Relaxed structures: P63/mmc BN(0001) on I-42d CuGaSe2(110)

15 cells of BN(0001) on 2 of CuGaSe2(110), with [4-510] along [1-11]; the film is strained by +4.7% and +2.6% in the plane and +0.4% along its normal. The learned potential PET-MAD placed the film on the substrate, for up to three pairs of terminations. DFT then relaxed up to 6 Å on each side of the interface, with the rest of the substrate held and the rest of the film rigid, and the same atoms of each slab alone.

The interface (90 B, 24 Cu, 24 Ga, 90 N and 48 Se atoms), relaxed in r2SCAN+rVV10:
276
Lattice="6.7912 0 0 2.4254 12.8617 0 0 0 56" pbc="T T F"
Se 3.39 2.473 6.77
Se 7.999 8.904 6.77
Se 5.645 5.7 7.112
Se 3.462 12.131 7.112
Ga 3.076 0.388 7.69
Cu 5.298 3.41 7.715
Ga 7.685 6.819 7.69
Cu 3.115 9.841 7.715
Cu 2.5 3.028 8.912
Cu 7.108 9.459 8.912
Ga 6.724 0.004 9.109
Se 6.889 2.422 9.124
Se 2.306 5.522 9.12
Ga 4.541 6.434 9.109
Se 4.706 8.853 9.124
Se 6.915 11.953 9.12
Se 3.437 2.401 11.056
Ga 5.724 3.226 11.08
Se 5.72 5.647 11.1
Cu 7.997 6.423 11.065
Se 8.046 8.832 11.056
Ga 3.541 9.657 11.08
Se 3.537 12.078 11.1
Cu 5.814 12.854 11.065
Se 2.343 5.639 13.043
Se 6.952 12.07 13.043
Cu 0 0 13.059
Se 6.813 2.399 13.074
Ga 2.304 3.215 13.059
Cu 4.608 6.431 13.059
Se 4.63 8.83 13.074
Ga 6.912 9.646 13.059
Ga 3.396 0 15.036
Cu 5.7 3.215 15.036
Se 5.721 5.615 15.021
Ga 1.213 6.431 15.036
Cu 3.517 9.646 15.036
Se 3.538 12.045 15.021
Se 3.435 2.424 15.052
Se 8.043 8.855 15.052
Ga 0 0 17.014
Se 6.831 2.424 16.999
Cu 2.304 3.215 17.014
Se 2.326 5.615 17.03
Ga 4.608 6.431 17.014
Se 4.647 8.855 16.999
Cu 6.912 9.646 17.014
Se 6.934 12.045 17.03
Cu 3.396 0 18.992
Se 3.417 2.399 18.977
Ga 5.7 3.215 18.992
Se 5.739 5.639 19.007
Cu 1.213 6.431 18.992
Se 8.025 8.83 18.977
Ga 3.517 9.646 18.992
Se 3.556 12.07 19.007
Cu 0 0 20.97
Se 6.813 2.399 20.985
Ga 2.304 3.215 20.97
Se 2.343 5.639 20.955
Cu 4.608 6.431 20.97
Se 4.63 8.83 20.985
Ga 6.912 9.646 20.97
Se 6.952 12.07 20.955
Ga 3.396 0 22.948
Cu 5.7 3.215 22.948
Se 5.721 5.615 22.933
Ga 1.213 6.431 22.948
Cu 3.517 9.646 22.948
Se 3.538 12.045 22.933
Se 3.435 2.424 22.963
Se 8.043 8.855 22.963
Ga 0.01 0.015 24.916
Se 6.807 2.436 24.913
Cu 2.293 3.204 24.942
Ga 4.617 6.445 24.916
Se 4.622 8.867 24.913
Cu 6.899 9.633 24.941
Se 6.945 12.045 24.949
Se 2.335 5.615 24.951
Se 3.393 2.299 26.88
Ga 5.635 3.215 26.909
Se 5.773 5.642 26.887
Se 7.995 8.731 26.884
Ga 3.446 9.646 26.906
Se 3.593 12.073 26.885
Cu 1.352 6.248 27.078
Cu 5.962 12.678 27.074
Cu 6.414 0.203 28.344
Ga 1.998 3.596 28.317
Cu 4.222 6.636 28.34
Ga 6.599 10.032 28.318
Se 6.746 2.487 28.913
Se 4.557 8.92 28.91
Se 2.282 5.707 29.19
Se 6.892 12.145 29.187
N 2.777 0.075 32.419
B 6.659 0.651 32.41
N 5.201 0.937 32.411
B 2.297 1.503 32.413
N 0.839 1.794 32.411
B 4.726 2.365 32.411
N 3.267 2.648 32.404
B 7.147 3.224 32.417
N 5.689 3.51 32.418
B 2.782 4.078 32.421
N 1.325 4.366 32.424
B 5.207 4.936 32.416
N 3.75 5.222 32.427
B 7.631 5.793 32.414
N 6.174 6.082 32.404
B 3.265 6.65 32.424
N 1.807 6.94 32.426
B 5.689 7.507 32.407
N 4.233 7.796 32.414
B 8.115 8.366 32.414
N 6.655 8.654 32.401
B 3.749 9.225 32.41
N 2.29 9.511 32.406
B 6.173 10.082 32.426
N 4.717 10.369 32.418
B 8.598 10.939 32.421
N 7.141 11.223 32.444
B 4.232 11.795 32.415
N 2.774 12.085 32.405
B 6.661 12.652 32.424
B 2.8 0.039 35.691
N 6.683 0.609 35.69
B 5.224 0.897 35.691
N 2.321 1.468 35.689
B 0.862 1.752 35.689
N 4.744 2.325 35.689
B 3.287 2.614 35.689
N 7.17 3.18 35.687
B 5.712 3.469 35.686
N 2.806 4.041 35.686
B 1.347 4.324 35.686
N 5.23 4.896 35.684
B 3.773 5.186 35.685
N 7.655 5.751 35.685
B 6.197 6.041 35.685
N 3.287 6.613 35.685
B 1.829 6.898 35.685
N 5.711 7.467 35.686
B 4.254 7.758 35.687
N 8.137 8.326 35.687
B 6.679 8.612 35.689
N 3.77 9.186 35.689
B 2.312 9.472 35.69
N 6.196 10.039 35.69
B 4.738 10.33 35.691
N 8.619 10.899 35.692
B 7.161 11.185 35.692
N 4.257 11.758 35.692
B 2.799 12.042 35.693
N 6.683 12.614 35.692
N 2.76 0.07 38.942
B 6.644 0.64 38.941
N 5.186 0.927 38.942
B 2.278 1.497 38.941
N 0.82 1.785 38.942
B 4.704 2.354 38.941
N 3.245 2.642 38.942
B 7.129 3.212 38.941
N 5.671 3.5 38.942
B 2.763 4.069 38.941
N 1.305 4.357 38.942
B 5.189 4.927 38.941
N 3.73 5.215 38.942
B 7.614 5.784 38.941
N 6.156 6.072 38.942
B 3.248 6.642 38.941
N 1.79 6.929 38.942
B 5.674 7.499 38.941
N 4.215 7.787 38.942
B 8.099 8.357 38.941
N 6.641 8.644 38.942
B 3.733 9.214 38.941
N 2.275 9.502 38.942
B 6.159 10.072 38.941
N 4.7 10.359 38.942
B 8.584 10.929 38.941
N 7.126 11.217 38.942
B 4.218 11.786 38.941
N 2.76 12.074 38.942
B 6.644 12.644 38.941
B 2.768 0.067 42.19
N 6.652 0.637 42.19
B 5.193 0.924 42.19
N 2.286 1.494 42.19
B 0.828 1.781 42.19
N 4.712 2.352 42.19
B 3.253 2.639 42.19
N 7.137 3.209 42.19
B 5.678 3.496 42.19
N 2.771 4.066 42.19
B 1.312 4.354 42.19
N 5.197 4.924 42.19
B 3.738 5.211 42.19
N 7.622 5.781 42.19
B 6.163 6.069 42.19
N 3.256 6.639 42.19
B 1.798 6.926 42.19
N 5.682 7.496 42.19
B 4.223 7.784 42.19
N 8.107 8.354 42.19
B 6.649 8.641 42.19
N 3.741 9.211 42.19
B 2.283 9.498 42.19
N 6.167 10.069 42.19
B 4.708 10.356 42.19
N 8.592 10.926 42.19
B 7.134 11.213 42.19
N 4.226 11.784 42.19
B 2.768 12.071 42.19
N 6.652 12.641 42.19
N 2.749 0.07 45.601
B 6.632 0.641 45.601
N 5.174 0.927 45.601
B 2.266 1.498 45.601
N 0.808 1.785 45.601
B 4.692 2.356 45.601
N 3.234 2.642 45.601
B 7.117 3.213 45.601
N 5.659 3.5 45.601
B 2.751 4.071 45.601
N 1.293 4.357 45.601
B 5.177 4.928 45.601
N 3.719 5.215 45.601
B 7.602 5.786 45.601
N 6.144 6.072 45.601
B 3.236 6.643 45.601
N 1.778 6.93 45.601
B 5.662 7.5 45.601
N 4.204 7.787 45.601
B 8.087 8.358 45.601
N 6.629 8.645 45.601
B 3.721 9.215 45.601
N 2.264 9.502 45.601
B 6.147 10.073 45.601
N 4.689 10.359 45.601
B 8.572 10.93 45.601
N 7.115 11.217 45.601
B 4.206 11.788 45.601
N 2.749 12.074 45.601
B 6.632 12.645 45.601
B 2.766 0.069 49.002
N 6.65 0.64 49.004
B 5.192 0.927 49.002
N 2.284 1.497 49.004
B 0.826 1.784 49.002
N 4.71 2.355 49.004
B 3.252 2.642 49.002
N 7.135 3.212 49.004
B 5.677 3.499 49.002
N 2.77 4.07 49.004
B 1.311 4.357 49.002
N 5.195 4.927 49.004
B 3.737 5.214 49.002
N 7.621 5.784 49.004
B 6.162 6.072 49.002
N 3.255 6.642 49.004
B 1.796 6.929 49.002
N 5.68 7.499 49.004
B 4.222 7.786 49.002
N 8.105 8.357 49.004
B 6.647 8.644 49.002
N 3.74 9.214 49.004
B 2.281 9.501 49.002
N 6.165 10.072 49.004
B 4.707 10.359 49.002
N 8.591 10.929 49.004
B 7.132 11.216 49.002
N 4.225 11.787 49.004
B 2.766 12.074 49.002
N 6.65 12.644 49.004

The strained slab of P63/mmc BN(0001) alone (90 B and 90 N atoms), relaxed in r2SCAN+rVV10:
180
Lattice="6.7912 0 0 2.4254 12.8617 0 0 0 30.24" pbc="T T F"
N 2.774 0.051 6.684
B 6.657 0.622 6.686
N 5.199 0.909 6.684
B 2.292 1.479 6.686
N 0.833 1.766 6.684
B 4.717 2.337 6.686
N 3.259 2.623 6.684
B 7.143 3.194 6.686
N 5.685 3.481 6.684
B 2.777 4.051 6.686
N 1.319 4.339 6.684
B 5.202 4.909 6.686
N 3.744 5.196 6.684
B 7.628 5.766 6.686
N 6.169 6.053 6.684
B 3.262 6.624 6.686
N 1.804 6.911 6.684
B 5.688 7.481 6.686
N 4.229 7.768 6.684
B 8.113 8.339 6.686
N 6.655 8.626 6.684
B 3.747 9.196 6.686
N 2.289 9.483 6.684
B 6.173 10.053 6.686
N 4.714 10.341 6.684
B 8.598 10.911 6.686
N 7.14 11.198 6.684
B 4.232 11.768 6.686
N 2.774 12.056 6.684
B 6.657 12.626 6.686
B 2.783 0.046 10.078
N 6.667 0.617 10.078
B 5.209 0.904 10.078
N 2.301 1.474 10.078
B 0.843 1.762 10.078
N 4.727 2.331 10.078
B 3.269 2.619 10.078
N 7.152 3.189 10.078
B 5.695 3.476 10.078
N 2.786 4.046 10.078
B 1.329 4.334 10.078
N 5.212 4.904 10.078
B 3.754 5.191 10.078
N 7.638 5.761 10.078
B 6.18 6.049 10.078
N 3.271 6.619 10.078
B 1.814 6.906 10.078
N 5.696 7.476 10.078
B 4.239 7.764 10.078
N 8.122 8.334 10.078
B 6.664 8.621 10.078
N 3.756 9.191 10.078
B 2.299 9.478 10.078
N 6.181 10.048 10.078
B 4.724 10.336 10.078
N 8.607 10.906 10.078
B 7.149 11.194 10.078
N 4.241 11.763 10.078
B 2.783 12.051 10.078
N 6.666 12.621 10.078
N 2.768 0.052 13.494
B 6.652 0.622 13.493
N 5.194 0.909 13.494
B 2.286 1.479 13.493
N 0.828 1.767 13.494
B 4.712 2.337 13.493
N 3.253 2.624 13.494
B 7.137 3.194 13.493
N 5.679 3.482 13.494
B 2.771 4.051 13.493
N 1.313 4.339 13.494
B 5.197 4.909 13.493
N 3.738 5.197 13.494
B 7.622 5.766 13.493
N 6.164 6.054 13.494
B 3.256 6.624 13.493
N 1.798 6.911 13.494
B 5.682 7.481 13.493
N 4.223 7.769 13.494
B 8.107 8.339 13.493
N 6.649 8.626 13.494
B 3.741 9.196 13.493
N 2.283 9.484 13.494
B 6.167 10.053 13.493
N 4.708 10.341 13.494
B 8.592 10.911 13.493
N 7.134 11.199 13.494
B 4.226 11.768 13.493
N 2.768 12.056 13.494
B 6.652 12.626 13.493
B 2.776 0.049 16.742
N 6.66 0.619 16.742
B 5.201 0.906 16.742
N 2.294 1.476 16.742
B 0.835 1.763 16.742
N 4.72 2.334 16.742
B 3.261 2.621 16.742
N 7.145 3.191 16.742
B 5.686 3.478 16.742
N 2.779 4.048 16.742
B 1.321 4.336 16.742
N 5.205 4.906 16.742
B 3.746 5.193 16.742
N 7.63 5.763 16.742
B 6.171 6.051 16.742
N 3.264 6.621 16.742
B 1.806 6.908 16.742
N 5.69 7.478 16.742
B 4.231 7.766 16.742
N 8.115 8.336 16.742
B 6.657 8.623 16.742
N 3.749 9.193 16.742
B 2.291 9.48 16.742
N 6.175 10.051 16.742
B 4.716 10.338 16.742
N 8.6 10.908 16.742
B 7.142 11.195 16.742
N 4.234 11.765 16.742
B 2.776 12.053 16.742
N 6.66 12.623 16.742
N 2.757 0.052 20.153
B 6.64 0.623 20.153
N 5.182 0.91 20.153
B 2.274 1.48 20.153
N 0.816 1.767 20.153
B 4.699 2.338 20.153
N 3.242 2.624 20.153
B 7.125 3.195 20.153
N 5.667 3.482 20.153
B 2.759 4.053 20.153
N 1.301 4.339 20.153
B 5.185 4.91 20.153
N 3.727 5.197 20.153
B 7.61 5.768 20.153
N 6.152 6.054 20.153
B 3.244 6.625 20.153
N 1.786 6.912 20.153
B 5.67 7.483 20.153
N 4.212 7.769 20.153
B 8.095 8.34 20.153
N 6.637 8.627 20.153
B 3.729 9.197 20.153
N 2.272 9.484 20.153
B 6.155 10.055 20.153
N 4.697 10.341 20.153
B 8.58 10.912 20.153
N 7.123 11.199 20.153
B 4.214 11.77 20.153
N 2.757 12.056 20.153
B 6.64 12.627 20.153
B 2.775 0.051 23.554
N 6.658 0.622 23.556
B 5.2 0.909 23.554
N 2.292 1.479 23.556
B 0.834 1.766 23.554
N 4.718 2.337 23.556
B 3.26 2.624 23.554
N 7.143 3.194 23.556
B 5.685 3.481 23.554
N 2.778 4.051 23.556
B 1.319 4.339 23.554
N 5.203 4.909 23.556
B 3.745 5.196 23.554
N 7.628 5.766 23.556
B 6.17 6.053 23.554
N 3.263 6.624 23.556
B 1.804 6.911 23.554
N 5.688 7.481 23.556
B 4.23 7.768 23.554
N 8.114 8.339 23.556
B 6.655 8.626 23.554
N 3.748 9.196 23.556
B 2.289 9.483 23.554
N 6.173 10.054 23.556
B 4.715 10.341 23.554
N 8.599 10.911 23.556
B 7.14 11.198 23.554
N 4.233 11.768 23.556
B 2.774 12.056 23.554
N 6.658 12.626 23.556
